Relaxed structures: GdSi on AlP(110)

The contact is strained to fit the semiconductor's face, in one or more orientations, and the learned potential PET-MAD chose the terminations. DFT then relaxed each cell, with the semiconductor's middle held.

A periodic cell with two interfaces (Al26Gd18P30Si12), relaxed in r2SCAN:
86
Lattice="3.8692 5.4719 0 -3.8692 5.4719 0 1.9162 -0.7024 42.4749" pbc="T T T"
Al -1.935 2.736 0
Al 1.935 2.736 0
P 0 4.104 0
P 0 9.576 0
Al 0 5.472 1.935
Al 3.869 5.472 1.935
P -1.935 6.84 1.935
P 1.935 6.84 1.935
Al 1.935 2.736 3.869
P 0 4.104 3.869
Al 1.935 8.208 3.869
P 0 9.576 3.869
Al -0.005 5.465 5.82
Al 3.865 5.465 5.82
P -1.939 6.833 5.786
P 1.93 6.833 5.786
Al 1.93 2.736 7.711
Al 1.93 8.208 7.711
P -0.005 4.102 7.756
P -0.005 9.574 7.756
P -1.942 6.8 9.6
P 1.927 6.8 9.6
Al -0.008 5.447 9.735
Al 3.861 5.447 9.735
Al 1.926 2.72 11.461
Al 1.925 8.192 11.461
P -0.009 4.152 11.7
P -0.009 9.624 11.699
P 1.925 1.697 13.556
P 1.925 7.169 13.556
Gd -1.944 4.466 14.027
Gd 1.925 4.466 14.027
Gd -0.01 1.797 15.494
Gd -0.01 7.269 15.494
Si -0.01 4.607 16.491
Si 3.859 4.607 16.491
Si 1.924 3.248 17.134
Si 1.925 8.72 17.135
Gd -1.945 6.035 18.327
Gd 1.924 6.035 18.326
Gd -0.01 3.301 19.419
Gd -0.011 8.773 19.419
Si -0.01 5.958 20.609
Si 3.858 5.958 20.609
Si 1.924 1.899 21.172
Si 1.924 7.375 21.175
Gd -1.946 4.561 22.36
Gd 1.924 4.554 22.36
Gd -0.018 1.825 23.458
Gd -0.004 7.297 23.458
Si -0.014 4.604 24.658
Si 3.861 4.604 24.658
Si 1.924 3.241 25.326
Si 1.924 8.725 25.327
Gd -1.946 6.057 26.28
Gd 1.924 6.06 26.272
Gd 0.028 3.374 27.835
Gd 3.817 3.374 27.835
P 0.02 6.117 28.218
P 3.828 6.117 28.218
Gd 1.924 0.701 30.002
P 1.922 3.415 29.967
Gd 1.925 6.157 30.112
P 1.924 8.933 30.587
Al 0.206 2.964 31.616
Al 3.641 2.966 31.613
P -0.009 6.183 32.591
P 3.861 6.182 32.591
Al -1.941 4.694 32.751
Al 1.924 4.551 32.906
Al 0.001 2.024 34.65
Al -0.027 7.495 34.65
P 1.921 8.857 34.696
P 1.922 3.372 34.904
P -0.017 6.147 36.636
P 3.855 6.147 36.636
Al -1.95 4.767 36.663
Al 1.92 4.803 36.742
Al -0.018 2.034 38.606
P 1.916 3.402 38.606
Al -0.018 7.506 38.606
P 1.916 8.873 38.606
Al -1.953 4.77 40.54
Al 1.916 4.77 40.54
P -0.018 6.138 40.54
P 3.851 6.138 40.54
